Relaxed structures from a DFT study of P substituting for Ti at the coincidence interface of C54 TiSi2(001) with Si-terminated 3C-SiC(111)

They can include metastable forms and reference structures, such as a clean host or a free molecule. Learned potentials proposed many of the starting structures, and made any amorphous part.

A periodic cell (PSi64Ti31), relaxed in r2SCAN:
96
Lattice="9.5577 0 0 4.7789 8.228 8.5215 4.7789 -8.228 8.5215" pbc="T T T"
Si 8.376 -0.77 2.121
Si 3.599 -0.747 2.122
Si 1.21 0.695 2.122
Si 5.985 0.697 2.123
Ti 3.598 2.025 2.121
Ti 8.376 1.996 2.121
Si 4.78 -2.789 4.25
Si 9.565 -2.791 4.244
Si 9.571 2.746 4.247
Ti 2.395 4.095 4.24
Ti 7.166 -4.085 4.289
Si 2.401 -1.347 4.256
Si 7.179 -1.344 4.253
Ti 4.789 -0.017 4.254
Ti 9.575 -0.012 4.261
Si 2.409 1.307 4.255
Si 7.181 1.314 4.254
Si 4.788 2.756 4.251
Ti 7.177 4.078 4.264
Si 3.581 -4.852 6.385
Si 8.378 -4.86 6.407
Si 5.977 -3.392 6.397
Si 10.752 -3.408 6.382
Ti 3.592 -2.067 6.389
Ti 8.377 -2.072 6.382
Si 5.99 -0.718 6.38
Si 10.783 -0.731 6.398
Si 3.606 0.734 6.405
Si 8.383 0.709 6.38
Ti 5.994 2.042 6.379
Ti 10.784 2.047 6.382
Si 3.596 3.365 6.362
Si 8.396 3.375 6.38
Si 5.997 4.836 6.371
Si 10.78 4.82 6.383
Ti 3.598 6.155 6.383
Ti 8.383 6.159 6.378
Si 4.794 -6.911 8.509
Si 9.566 -6.918 8.509
Si 7.186 -5.472 8.516
Si 11.959 -5.48 8.517
Ti 4.798 -4.151 8.505
Ti 9.583 -4.131 8.528
Si 7.19 -2.816 8.506
Si 11.97 -2.828 8.509
Si 4.828 -1.368 8.495
Si 9.578 -1.36 8.516
Ti 7.181 0.001 8.51
Si 9.591 1.345 8.497
Si 7.184 2.787 8.505
Si 12.031 2.788 8.525
Ti 4.805 4.145 8.478
Ti 9.598 4.093 8.521
Si 7.192 5.441 8.516
Si 11.966 5.436 8.52
Si 4.793 6.884 8.512
Si 9.571 6.884 8.511
Ti 7.186 8.211 8.513
Ti 12.004 -0.032 8.576
Si 14.317 1.454 8.554
Si 5.993 -4.887 10.639
Si 10.763 -4.886 10.648
Si 13.156 -3.573 10.646
Si 8.378 -3.427 10.645
Ti 5.993 -2.128 10.64
Ti 10.766 -2.119 10.647
Si 13.158 -1.122 10.644
Si 8.384 -0.792 10.641
Si 10.635 0.606 10.612
Ti 8.37 2.043 10.641
Si 5.988 3.463 10.612
Si 8.376 4.815 10.645
Si 13.151 4.817 10.643
Ti 5.987 6.172 10.642
Ti 10.762 6.17 10.642
Si 6.129 0.577 10.68
P 13.205 1.152 10.662
Si 10.771 3.449 10.669
Ti 14.315 -0.039 12.716
Si 11.985 1.462 12.723
Si 9.569 -2.816 12.781
Si 14.344 -2.828 12.779
Si 7.182 -1.362 12.77
Si 11.929 -1.366 12.796
Ti 9.577 0.003 12.777
Si 16.723 1.339 12.79
Si 9.562 2.787 12.781
Si 14.271 2.8 12.77
Ti 16.707 4.087 12.767
Si 10.766 -0.715 14.906
Si 15.532 -0.736 14.889
Si 8.373 0.71 14.908
Si 13.143 0.733 14.879
Ti 10.758 2.046 14.907
Ti 15.525 2.046 14.902
Ti 16.736 -0.01 17.028

A periodic cell (C28PSi70Ti20), relaxed in r2SCAN with the first 23 atoms held:
119
Lattice="7.1153 4.1324 0 -7.1577 4.1324 0 -0.29 -1.2874 25.1803" pbc="T T T"
Si -1.06 2.913 21.237
Si 0.956 5.28 21.221
Si -0.024 -0.039 21.256
Si 2.013 2.316 21.264
Si -4.133 3.515 21.3
Si 4.022 4.667 21.301
Si -2.12 5.855 21.264
C 3.356 1.147 21.791
C 0.277 1.771 21.862
C -2.76 2.281 21.937
C -5.852 2.922 21.937
C 5.426 3.492 21.93
C 2.333 4.121 21.936
C -0.731 4.649 21.858
Ti -1.344 1.059 23.666
Si -1.376 4.418 23.725
Si 1.046 -0.406 23.824
Si 0.933 2.021 23.757
Si 5.71 2.688 23.832
Si -3.173 2.805 23.844
Si 2.775 3.618 23.831
Ti 0.907 5.341 23.764
Ti 3.352 1.139 23.972
Ti 0.024 4.42 0.62
Si -2.358 2.936 0.734
Ti -4.64 4.4 0.743
Ti 4.715 4.442 0.741
Si 0.095 1.681 0.778
Si 2.447 5.896 0.765
Si -0.022 7.16 0.799
Si 2.364 3.003 0.89
Si -2.298 5.853 0.895
Ti 0.068 0.265 2.922
Si 2.456 1.631 2.92
Si -2.269 1.651 2.921
Si -4.756 3.013 2.92
Si 0.008 3.013 2.853
Si 4.785 3.039 2.926
Ti -2.332 4.367 2.908
Ti 2.419 4.428 2.927
Si 0.077 5.774 2.871
Si -1.195 0.855 5.029
Ti 1.203 2.264 5.019
Si -5.891 3.643 5.043
Si -1.126 3.668 5.017
Si -3.577 5.008 5.04
Si 1.154 4.999 5.046
Ti -1.181 6.396 5.026
Ti -3.542 2.253 5.056
Si 3.61 3.643 5.058
Si 1.178 0.82 7.141
Ti -1.161 2.243 7.127
Si 1.255 3.632 7.148
Si -1.206 4.975 7.131
Ti 3.586 2.238 7.195
Si -3.536 3.645 7.174
Si 6.014 3.656 7.181
Si 3.577 4.947 7.205
Ti 1.2 6.369 7.202
Si 0.101 1.64 9.176
Si -2.421 2.798 9.237
Ti -4.8 4.234 9.347
Ti -0.01 4.246 9.287
Si -2.333 5.585 9.26
Si 2.401 5.579 9.316
Si -0.111 6.893 9.318
Si 2.292 2.85 9.353
Ti 4.81 4.164 9.436
Si -0.066 0.279 11.215
Ti -2.465 4.194 11.33
Si -2.464 1.537 11.441
Si -4.542 2.738 11.429
Si 0.139 5.511 11.446
Si 2.367 1.51 11.465
Si -0.108 2.988 11.472
P 4.434 2.541 11.567
Ti 2.457 4.197 11.596
Si -0.015 0.046 13.691
Si 2.006 2.31 13.719
Si -1.039 3.045 13.723
Si -4.09 3.587 13.726
Si 4.107 4.814 13.705
Si 0.91 5.39 13.703
Si -2.123 5.995 13.768
C 2.335 4.168 14.211
C 0.296 1.805 14.347
C -5.815 3.006 14.339
C -2.732 2.425 14.389
C 5.421 3.604 14.363
C -0.75 4.799 14.393
C -3.774 5.354 14.415
Si 0.306 1.786 16.241
Si -5.817 2.979 16.238
Si 2.337 4.152 16.184
Si -2.746 2.391 16.261
Si 5.408 3.577 16.252
Si -0.74 4.758 16.268
Si -3.782 5.336 16.279
C -4.454 1.777 16.838
C 3.699 2.986 16.85
C 0.64 3.564 16.833
C 1.673 0.607 16.872
C -1.387 1.202 16.875
C -2.428 4.153 16.895
C -0.394 6.522 16.873
Si -4.446 1.756 18.745
Si 0.633 3.531 18.734
Si 1.674 0.584 18.764
Si -1.393 1.174 18.758
Si 3.695 2.954 18.751
Si -2.436 4.128 18.771
Si -0.404 6.499 18.753
C -0.026 -0.004 19.376
C 1.99 2.367 19.361
C -1.075 2.938 19.358
C -4.131 3.507 19.385
C 4.03 4.707 19.394
C 0.966 5.302 19.358
C -2.091 5.905 19.367

A periodic cell (C28PSi70Ti20), relaxed in r2SCAN with the first 23 atoms held:
119
Lattice="7.1153 4.1324 0 -7.1577 4.1324 0 -0.29 -1.2874 25.1803" pbc="T T T"
Si -1.06 2.913 21.237
Si 0.956 5.28 21.221
Si -0.024 -0.039 21.256
Si 2.013 2.316 21.264
Si -4.133 3.515 21.3
Si 4.022 4.667 21.301
Si -2.12 5.855 21.264
C 3.356 1.147 21.791
C 0.277 1.771 21.862
C -2.76 2.281 21.937
C -5.852 2.922 21.937
C 5.426 3.492 21.93
C 2.333 4.121 21.936
C -0.731 4.649 21.858
Ti -1.344 1.059 23.666
Si -1.376 4.418 23.725
Si 1.046 -0.406 23.824
Si 0.933 2.021 23.757
Si 5.71 2.688 23.832
Si -3.173 2.805 23.844
Si 2.775 3.618 23.831
Ti 0.907 5.341 23.764
Ti 3.352 1.139 23.972
Ti 0.032 4.472 0.607
Si -2.35 2.984 0.727
Ti -4.633 4.455 0.734
Ti 4.718 4.495 0.721
Si 2.451 5.948 0.749
Si 0.095 1.739 0.766
Si -0.019 7.214 0.784
Si 2.366 3.06 0.879
Si -2.298 5.905 0.882
Si -0.037 3.087 2.838
Ti 0.016 0.339 2.893
Si -2.316 1.721 2.89
Si 2.398 1.712 2.907
Si -4.811 3.096 2.892
Si 4.736 3.117 2.898
Ti -2.384 4.444 2.884
Ti 2.364 4.509 2.903
Si 0.03 5.848 2.85
Si -1.226 0.994 4.985
Ti -3.583 2.405 4.994
Ti 1.168 2.413 5.014
Si -5.937 3.776 5.019
Si -1.16 3.815 4.983
Si 3.571 3.787 5.014
Si -3.622 5.15 5.009
Si 1.12 5.139 5.039
Ti -1.212 6.517 4.989
Ti -1.258 2.421 7.046
Si 1.16 0.997 7.117
Si -3.593 3.811 7.124
Si 5.927 3.779 7.085
Si 3.449 5.153 7.085
Ti 3.537 2.402 7.159
Si 1.098 3.791 7.196
Si -1.284 5.113 7.163
Ti 1.096 6.531 7.206
Si -0.145 1.546 9.043
Si -2.532 3.053 9.17
Ti 4.625 4.409 9.162
Si 2.309 3.099 9.266
Si -2.383 5.752 9.298
Si 2.371 5.815 9.324
Si -0.202 7.314 9.306
Ti -4.823 4.428 9.357
Ti -0.121 4.38 9.468
Si 0.783 2.385 11.094
Si 3.368 1.815 11.232
Si -2.379 1.294 11.375
Si 0.623 0.004 11.465
Ti 5.513 2.95 11.495
Si -4.407 3.014 11.503
P -1.308 3.234 11.638
Ti 2.469 4.285 11.614
Si 0.451 5.749 11.594
Si 2.072 2.316 13.674
Si 4.173 4.724 13.727
Si -2.028 5.804 13.674
Si 0.102 -0.042 13.768
Si -1.005 2.962 13.839
Si -4.085 3.462 13.784
Si 0.98 5.295 13.822
C 5.48 3.489 14.313
C 2.422 4.106 14.271
C -3.749 5.255 14.344
C 0.369 1.755 14.351
C -2.688 2.333 14.414
C -5.761 2.897 14.461
C -0.685 4.685 14.456
Si 5.443 3.49 16.228
Si 2.387 4.091 16.223
Si -3.758 5.267 16.241
Si 0.355 1.735 16.256
Si -2.715 2.318 16.284
Si -5.779 2.907 16.308
Si -0.702 4.689 16.303
C 3.737 2.911 16.841
C 1.708 0.554 16.888
C -1.35 1.13 16.863
C -4.412 1.713 16.883
C 0.682 3.508 16.862
C -2.406 4.093 16.892
C -0.368 6.459 16.896
Si 1.696 0.555 18.775
Si -1.371 1.132 18.755
Si -4.422 1.718 18.77
Si 3.718 2.91 18.751
Si 0.656 3.496 18.75
Si -2.423 4.094 18.772
Si -0.39 6.465 18.767
C -0.007 -0.033 19.378
C 2.01 2.338 19.367
C -1.061 2.905 19.353
C -4.115 3.478 19.393
C 4.052 4.669 19.397
C 0.981 5.273 19.366
C -2.076 5.871 19.371

A periodic cell (C28PSi70Ti20), relaxed in r2SCAN with the first 23 atoms held:
119
Lattice="7.1153 4.1324 0 -7.1577 4.1324 0 -0.29 -1.2874 25.1803" pbc="T T T"
Si -1.06 2.913 21.237
Si 0.956 5.28 21.221
Si -0.024 -0.039 21.256
Si 2.013 2.316 21.264
Si -4.133 3.515 21.3
Si 4.022 4.667 21.301
Si -2.12 5.855 21.264
C 3.356 1.147 21.791
C 0.277 1.771 21.862
C -2.76 2.281 21.937
C -5.852 2.922 21.937
C 5.426 3.492 21.93
C 2.333 4.121 21.936
C -0.731 4.649 21.858
Ti -1.344 1.059 23.666
Si -1.376 4.418 23.725
Si 1.046 -0.406 23.824
Si 0.933 2.021 23.757
Si 5.71 2.688 23.832
Si -3.173 2.805 23.844
Si 2.775 3.618 23.831
Ti 0.907 5.341 23.764
Ti 3.352 1.139 23.972
Ti 0.073 4.551 0.603
Si -2.312 3.051 0.731
Ti -4.596 4.523 0.727
Ti 4.75 4.565 0.716
Si 2.486 6.016 0.738
Si 0.121 1.812 0.756
Si 0.012 7.296 0.781
Si 2.396 3.132 0.87
Si -2.263 5.98 0.876
Si -0.014 3.192 2.822
Si 0.049 5.951 2.84
Ti 0.047 0.443 2.888
Si -2.29 1.812 2.886
Si 2.44 1.803 2.884
Si -4.78 3.183 2.884
Si 4.766 3.21 2.895
Ti -2.357 4.537 2.875
Ti 2.39 4.602 2.889
Si -1.164 1.168 4.984
Ti -3.517 2.586 4.996
Ti 1.23 2.572 4.957
Si -5.867 3.951 5.003
Si -1.106 3.984 4.972
Si 3.624 3.966 5.004
Si -3.565 5.309 4.995
Si 1.186 5.329 5.005
Ti -1.156 6.693 4.997
Si 1.222 1.202 7.07
Ti -1.222 2.605 7.058
Ti 3.586 2.587 7.122
Si -3.581 4.005 7.139
Si 1.137 3.979 7.066
Si 5.964 3.987 7.109
Si -1.233 5.325 7.14
Si 3.498 5.344 7.106
Ti 1.15 6.737 7.176
Si -0.046 1.768 9.021
Si 2.384 3.555 9.047
Si -2.444 3.27 9.194
Ti 0.004 4.644 9.309
Ti 4.747 4.735 9.261
Si -2.323 6.104 9.266
Si 2.391 6.053 9.323
Si -0.106 7.544 9.307
Ti -4.766 4.803 9.377
Si 0.973 2.818 10.869
Si -1.339 2.254 11.169
Ti -2.213 4.643 11.308
Si -4.353 3.246 11.444
Si 0.736 0.142 11.454
Ti 5.727 2.971 11.523
P 3.752 4.446 11.541
Si 0.773 5.672 11.517
Si 3.101 2.179 11.61
Si -1.053 2.804 13.713
Si -2.045 5.702 13.738
Si 0.092 -0.14 13.76
Si 2.106 2.214 13.784
Si -4.086 3.418 13.803
Si 4.051 4.599 13.772
Si 1.009 5.189 13.786
C 0.354 1.656 14.334
C 5.451 3.409 14.292
C -2.726 2.221 14.381
C -5.765 2.815 14.444
C 2.376 4.001 14.393
C -0.676 4.556 14.393
C -3.738 5.162 14.463
Si 5.433 3.422 16.231
Si 0.339 1.667 16.251
Si -2.728 2.245 16.272
Si -5.783 2.841 16.299
Si 2.363 4.02 16.275
Si -0.7 4.593 16.271
Si -3.756 5.193 16.309
C 1.692 0.489 16.9
C -1.361 1.064 16.858
C -4.421 1.657 16.898
C 3.736 2.851 16.877
C 0.663 3.432 16.883
C -2.398 4.014 16.901
C -0.377 6.381 16.869
Si 1.686 0.516 18.781
Si -1.378 1.092 18.755
Si -4.426 1.687 18.776
Si 3.719 2.873 18.768
Si 0.644 3.453 18.76
Si -2.419 4.048 18.778
Si -0.394 6.419 18.755
C -0.015 -0.072 19.376
C 2.005 2.305 19.373
C -1.065 2.865 19.364
C -4.118 3.449 19.398
C 4.048 4.639 19.404
C 0.976 5.238 19.366
C -2.075 5.833 19.374

A periodic cell (C28PSi70Ti20), relaxed in r2SCAN with the first 23 atoms held:
119
Lattice="7.1153 4.1324 0 -7.1577 4.1324 0 -0.29 -1.2874 25.1803" pbc="T T T"
Si -1.06 2.913 21.237
Si 0.956 5.28 21.221
Si -0.024 -0.039 21.256
Si 2.013 2.316 21.264
Si -4.133 3.515 21.3
Si 4.022 4.667 21.301
Si -2.12 5.855 21.264
C 3.356 1.147 21.791
C 0.277 1.771 21.862
C -2.76 2.281 21.937
C -5.852 2.922 21.937
C 5.426 3.492 21.93
C 2.333 4.121 21.936
C -0.731 4.649 21.858
Ti -1.344 1.059 23.666
Si -1.376 4.418 23.725
Si 1.046 -0.406 23.824
Si 0.933 2.021 23.757
Si 5.71 2.688 23.832
Si -3.173 2.805 23.844
Si 2.775 3.618 23.831
Ti 0.907 5.341 23.764
Ti 3.352 1.139 23.972
Ti 0.073 4.51 0.623
Si -2.315 3.018 0.742
Ti -4.602 4.48 0.742
Ti 4.754 4.521 0.737
Si 0.127 1.766 0.775
Si 2.49 5.976 0.755
Si 0.01 7.243 0.803
Si 2.4 3.084 0.895
Si -2.259 5.934 0.897
Ti 0.111 0.372 2.917
Si 2.494 1.741 2.93
Si -2.24 1.754 2.902
Si -4.731 3.115 2.914
Si 0.048 3.127 2.855
Si 4.815 3.14 2.938
Ti -2.303 4.481 2.921
Ti 2.446 4.539 2.923
Si 0.115 5.896 2.888
Si -1.145 1.053 4.991
Ti 1.27 2.443 5.035
Ti -3.474 2.462 5.027
Si -1.053 3.857 5.003
Si -5.814 3.818 5.056
Si 3.688 3.865 5.072
Si -3.514 5.209 5.075
Si 1.252 5.191 5.082
Ti -1.115 6.588 5.074
Ti -1.055 2.454 7.085
Si -1.09 5.138 7.148
Si 1.264 1.004 7.156
Si -3.473 3.841 7.182
Si 1.387 3.829 7.174
Si 6.041 3.954 7.194
Si 3.716 5.23 7.175
Ti 3.716 2.473 7.274
Ti 1.251 6.566 7.277
Si 0.204 1.825 9.168
Si -2.351 2.871 9.179
P 4.946 3.617 9.234
Ti 0.099 4.397 9.31
Si -2.303 5.486 9.295
Si 2.298 2.994 9.415
Ti -4.744 4.424 9.411
Si 2.505 5.747 9.386
Si 0.042 7.054 9.533
Si 0.451 0.531 11.25
Si -2.588 1.496 11.171
Si 3.102 1.903 11.426
Si 0.034 3.005 11.449
Ti -2.281 4.197 11.384
Si -4.504 2.937 11.535
Si 0.058 5.572 11.545
Ti 5.383 3.243 11.675
Ti 2.312 4.349 11.728
Si 0.03 -0.063 13.692
Si 2.037 2.277 13.67
Si -1.032 2.933 13.713
Si 4.051 4.708 13.684
Si -2.117 5.728 13.716
Si -4.133 3.471 13.781
Si 0.913 5.3 13.802
C 5.403 3.453 14.227
C 0.32 1.711 14.317
C 2.332 4.087 14.271
C -2.729 2.309 14.359
C -5.83 2.902 14.421
C -0.726 4.655 14.444
C -3.808 5.242 14.416
Si 0.314 1.711 16.229
Si -2.749 2.303 16.246
Si 5.396 3.475 16.19
Si 2.332 4.081 16.207
Si -5.828 2.904 16.282
Si -0.738 4.663 16.293
Si -3.799 5.255 16.275
C -1.389 1.11 16.832
C 3.698 2.911 16.835
C 1.664 0.539 16.89
C -4.454 1.708 16.855
C 0.64 3.484 16.854
C -2.439 4.072 16.889
C -0.413 6.446 16.871
Si -1.396 1.121 18.739
Si 3.697 2.909 18.747
Si 0.632 3.483 18.743
Si 1.67 0.546 18.773
Si -4.446 1.715 18.753
Si -2.443 4.08 18.768
Si -0.416 6.457 18.753
C -0.031 -0.041 19.374
C 1.992 2.332 19.365
C -1.08 2.893 19.351
C -4.135 3.472 19.39
C 4.031 4.667 19.391
C 0.96 5.266 19.357
C -2.096 5.864 19.366

A periodic cell (C28PSi70Ti20), relaxed in r2SCAN with the first 23 atoms held:
119
Lattice="7.1153 4.1324 0 -7.1577 4.1324 0 -0.29 -1.2874 25.1803" pbc="T T T"
Si -1.06 2.913 21.237
Si 0.956 5.28 21.221
Si -0.024 -0.039 21.256
Si 2.013 2.316 21.264
Si -4.133 3.515 21.3
Si 4.022 4.667 21.301
Si -2.12 5.855 21.264
C 3.356 1.147 21.791
C 0.277 1.771 21.862
C -2.76 2.281 21.937
C -5.852 2.922 21.937
C 5.426 3.492 21.93
C 2.333 4.121 21.936
C -0.731 4.649 21.858
Ti -1.344 1.059 23.666
Si -1.376 4.418 23.725
Si 1.046 -0.406 23.824
Si 0.933 2.021 23.757
Si 5.71 2.688 23.832
Si -3.173 2.805 23.844
Si 2.775 3.618 23.831
Ti 0.907 5.341 23.764
Ti 3.352 1.139 23.972
Ti 0.044 4.49 0.608
Si -2.341 3 0.735
Ti -4.622 4.466 0.735
Ti 4.729 4.512 0.725
Si 0.106 1.744 0.769
Si 2.465 5.962 0.754
Si -0.01 7.243 0.787
Si 2.373 3.075 0.877
Si -2.281 5.92 0.882
Si -0.016 3.11 2.829
Si 0.048 5.873 2.839
Ti 0.042 0.358 2.922
Si -2.297 1.741 2.908
Si 2.436 1.728 2.9
Si -4.785 3.108 2.909
Si 4.743 3.134 2.899
Ti -2.362 4.463 2.895
Ti 2.386 4.524 2.908
Si -1.201 1.038 5.023
Ti -3.545 2.441 5.034
Ti 1.194 2.408 4.984
Si -1.12 3.838 4.988
Si 3.609 3.828 5.034
Si -3.621 5.171 5.03
Si 1.132 5.188 5.015
Ti -1.186 6.576 4.98
Si -5.89 3.792 5.061
Si 1.383 3.805 7.011
Si -1.482 5.213 7.011
Ti -1.169 2.469 7.13
Si 5.984 3.834 7.128
Si 1.164 1.017 7.16
Ti 3.547 2.451 7.234
Si -3.577 3.821 7.191
Si 3.495 5.191 7.157
Ti 1.1 6.514 7.292
P -0.107 4.454 8.56
Ti 4.72 4.5 9.225
Si 0.056 1.656 9.258
Si -2.516 2.964 9.274
Ti -4.732 4.448 9.417
Si 2.464 5.868 9.437
Si 2.33 3.01 9.504
Si -2.494 6.028 9.466
Si -0.109 7.503 9.518
Si 0.176 3.074 11.257
Si -2.37 1.616 11.412
Ti -2.095 4.343 11.383
Si 0.246 5.545 11.403
Si 0.796 0.452 11.483
Si 3.085 1.877 11.48
Si -4.343 3.024 11.56
Ti 5.488 3.207 11.692
Ti 2.455 4.397 11.711
Si 0.101 -0.055 13.747
Si 2.071 2.277 13.7
Si -1.022 2.926 13.699
Si 4.134 4.722 13.728
Si -2.071 5.734 13.732
Si -4.076 3.479 13.822
Si 0.964 5.321 13.77
C 0.35 1.733 14.338
C 5.463 3.456 14.253
C 2.387 4.099 14.258
C -2.692 2.317 14.42
C -0.673 4.657 14.428
C -3.767 5.252 14.437
C -5.771 2.901 14.453
Si 0.34 1.724 16.243
Si 5.433 3.478 16.209
Si 2.367 4.09 16.21
Si -2.718 2.309 16.282
Si -5.791 2.901 16.303
Si -0.702 4.665 16.286
Si -3.769 5.262 16.291
C 3.728 2.917 16.844
C 1.691 0.545 16.9
C -1.358 1.113 16.853
C -4.423 1.708 16.878
C 0.673 3.492 16.858
C -2.405 4.081 16.9
C -0.382 6.445 16.879
Si 0.65 3.488 18.747
Si 1.687 0.549 18.779
Si -1.376 1.123 18.751
Si -4.429 1.715 18.766
Si 3.714 2.913 18.752
Si -2.423 4.086 18.775
Si -0.398 6.457 18.758
C -0.014 -0.041 19.379
C 2.006 2.335 19.368
C -1.064 2.896 19.355
C -4.119 3.474 19.394
C 4.047 4.669 19.399
C 0.975 5.267 19.363
C -2.081 5.867 19.371

A periodic cell (C28PSi70Ti20), relaxed in r2SCAN with the first 23 atoms held:
119
Lattice="7.1153 4.1324 0 -7.1577 4.1324 0 -0.29 -1.2874 25.1803" pbc="T T T"
Si -1.06 2.913 21.237
Si 0.956 5.28 21.221
Si -0.024 -0.039 21.256
Si 2.013 2.316 21.264
Si -4.133 3.515 21.3
Si 4.022 4.667 21.301
Si -2.12 5.855 21.264
C 3.356 1.147 21.791
C 0.277 1.771 21.862
C -2.76 2.281 21.937
C -5.852 2.922 21.937
C 5.426 3.492 21.93
C 2.333 4.121 21.936
C -0.731 4.649 21.858
Ti -1.344 1.059 23.666
Si -1.376 4.418 23.725
Si 1.046 -0.406 23.824
Si 0.933 2.021 23.757
Si 5.71 2.688 23.832
Si -3.173 2.805 23.844
Si 2.775 3.618 23.831
Ti 0.907 5.341 23.764
Ti 3.352 1.139 23.972
Ti 0.155 4.563 0.616
Si -2.234 3.061 0.746
Ti -4.529 4.517 0.73
Ti 4.825 4.564 0.737
Si 2.569 6.026 0.737
Si 0.192 1.806 0.76
Si 0.088 7.288 0.798
Si 2.474 3.12 0.891
Si -2.194 5.973 0.878
Si 0.312 5.936 2.844
Ti 0.302 0.428 2.902
Si -2.035 1.806 2.897
Si 2.7 1.78 2.901
Si -4.52 3.166 2.912
Si 0.245 3.174 2.85
Si 5.023 3.189 2.912
Ti -2.096 4.524 2.895
Ti 2.655 4.583 2.898
Si -0.864 1.144 5.022
Ti -3.217 2.533 5.037
Ti 1.533 2.535 5
Si -5.575 3.936 5.01
Si -0.809 3.938 4.998
Si 3.93 3.926 5.028
Si -3.249 5.269 5.036
Si 1.491 5.269 5.011
Ti -0.857 6.67 4.999
Si 1.634 1.128 7.139
Ti -0.712 2.556 7.128
Si 1.682 3.936 7.091
Si 6.42 3.967 7.129
Si -0.773 5.285 7.103
Ti 1.645 6.676 7.109
Ti 4.043 2.529 7.162
Si -3.069 3.946 7.174
Si 4.033 5.256 7.184
Si 0.596 1.894 9.239
Si -4.172 1.971 9.231
Si -6.675 3.332 9.167
Si 2.833 3.303 9.24
Ti 0.524 4.737 9.194
Si -1.828 3.202 9.314
Si -1.773 6.013 9.315
Ti 5.292 4.557 9.443
Ti -4.217 4.711 9.364
Si 0.556 3.378 11.216
Si 4.127 2.54 11.313
Ti 2.842 4.721 11.351
Si 0.535 5.97 11.377
Si 1.66 1.274 11.506
Si -2.096 1.912 11.529
Si -4.081 3.243 11.46
Ti -1.664 4.479 11.518
P -0.24 -0.052 11.595
Si 1.865 2.185 13.72
Si 3.939 4.688 13.706
Si 0.818 5.266 13.673
Si -2.302 5.872 13.73
Si -0.191 -0.079 13.829
Si -1.247 2.821 13.752
Si -4.237 3.479 13.802
C 2.185 4.035 14.248
C -0.895 4.649 14.269
C 0.148 1.696 14.387
C -5.955 2.885 14.385
C 5.243 3.472 14.392
C -3.922 5.242 14.444
C -2.905 2.289 14.464
Si 2.226 4.069 16.202
Si -0.856 4.659 16.219
Si 0.195 1.711 16.268
Si -2.864 2.298 16.3
Si -5.921 2.886 16.265
Si 5.275 3.479 16.267
Si -3.894 5.255 16.294
C 0.528 3.493 16.838
C 1.568 0.528 16.89
C -1.492 1.113 16.893
C -4.56 1.694 16.876
C 3.586 2.904 16.878
C -2.524 4.076 16.894
C -0.504 6.426 16.857
Si 0.567 3.489 18.738
Si -0.467 6.443 18.747
Si 1.612 0.538 18.772
Si -1.454 1.121 18.768
Si -4.508 1.709 18.763
Si 3.63 2.905 18.764
Si -2.49 4.085 18.772
C -0.079 -0.051 19.377
C 1.931 2.328 19.368
C -1.128 2.895 19.363
C -4.18 3.47 19.39
C 3.977 4.664 19.406
C 0.909 5.262 19.365
C -2.143 5.864 19.371

A slab (C28PSi70Ti20, net moment 2 μB), relaxed in r2SCAN with the first 23 atoms held:
119
Lattice="7.1153 4.1324 0 -7.1577 4.1324 0 0 0 36.32" pbc="T T F"
Si 2.013 2.316 14.02
Si -1.06 2.913 13.993
Si 0.956 5.28 13.977
Si -2.12 5.855 14.02
Si -0.066 8.226 14.012
Si -4.133 3.515 14.056
Si 4.022 4.667 14.057
C -3.802 5.279 14.547
C 0.277 1.771 14.618
C -0.731 4.649 14.614
C -2.76 2.281 14.693
C 5.426 3.492 14.686
C 2.333 4.121 14.692
C 1.263 7.054 14.693
Ti -1.344 1.059 16.422
Si 0.933 2.021 16.514
Si -1.376 4.418 16.481
Ti 0.907 5.341 16.52
Si -3.173 2.805 16.6
Si 2.775 3.618 16.587
Si -6.112 3.726 16.58
Si -1.448 6.82 16.588
Ti -3.806 5.271 16.728
P -1.385 1.141 4.767
Si 0.971 5.276 6.421
Si 2 2.314 6.513
Si -1.087 2.755 6.49
Si -4.109 3.497 6.51
Si 6.978 4.196 6.488
Si 4.18 4.728 6.487
Si -2.09 5.863 6.506
C 2.391 4.12 6.99
C -0.731 4.614 6.994
C 1.247 7.082 6.996
C -3.789 5.272 7.099
C 0.336 1.744 7.206
C -2.782 2.335 7.201
C 5.394 3.464 7.197
Si 2.35 4.102 8.948
Si -0.731 4.658 8.949
Si -2.768 2.33 9.047
Si 5.39 3.483 9.042
Si -3.791 5.273 9
Si 1.281 7.053 8.953
Si 0.321 1.732 9.05
C -1.395 1.135 9.645
C 3.683 2.914 9.624
C 0.646 3.517 9.598
C -2.424 4.102 9.625
C -5.481 4.669 9.63
C 2.643 5.864 9.604
C -0.393 6.431 9.597
Si -1.398 1.135 11.519
Si 3.685 2.911 11.513
Si 0.631 3.504 11.493
Si -2.432 4.1 11.514
Si -5.481 4.674 11.52
Si 2.66 5.86 11.505
Si -0.4 6.449 11.493
C 1.982 2.333 12.12
C -1.077 2.909 12.112
C -4.126 3.48 12.143
C 0.964 5.272 12.122
C -2.09 5.875 12.12
C -0.069 8.222 12.124
C 4.023 4.675 12.151
Ti -0.23 3.203 18.56
Si -0.168 0.465 18.715
Si -2.61 1.712 18.68
Ti -4.899 3.178 18.684
Ti 4.453 3.22 18.679
Si 2.184 4.675 18.695
Si -0.288 5.941 18.738
Si 2.1 1.777 18.828
Si -2.561 4.633 18.831
Si -0.258 1.812 20.802
Ti -2.599 3.167 20.846
Si -0.193 4.582 20.809
Ti 2.15 3.23 20.853
Si -4.968 4.565 20.864
Si 4.58 4.583 20.864
Si 2.09 5.946 20.863
Si -2.64 5.971 20.868
Ti -0.246 7.335 20.861
Ti 0.972 1.133 22.97
Si -1.367 2.533 22.971
Si 3.364 2.53 22.984
Si -3.814 3.867 22.981
Si 0.918 3.866 22.975
Si 5.685 3.867 22.983
Ti -1.421 5.265 22.971
Ti 3.333 5.265 22.997
Si 0.982 6.663 22.982
Ti -1.399 1.134 25.101
Si -3.773 2.537 25.131
Si 1.01 2.54 25.086
Si -6.212 3.853 25.12
Si -1.459 3.858 25.085
Si 3.325 3.862 25.133
Ti -3.803 5.265 25.106
Ti 0.951 5.264 25.102
Si -1.393 6.677 25.121
Si -0.093 0.597 27.238
Si -2.599 1.789 27.227
Ti -0.225 3.198 27.229
Si 2.15 4.609 27.229
Si -0.355 5.8 27.238
Si 2.114 1.804 27.265
Ti 4.534 3.14 27.31
Ti -4.982 3.258 27.309
Si -2.563 4.594 27.265
Si -0.245 7.331 29.069
Si -3.804 5.264 29.249
Si 4.53 4.67 29.316
Si 2.138 5.861 29.318
Ti -2.556 3.086 29.383
Ti 2.108 3.311 29.383
Si -0.164 1.964 29.508
Si -0.284 4.434 29.507
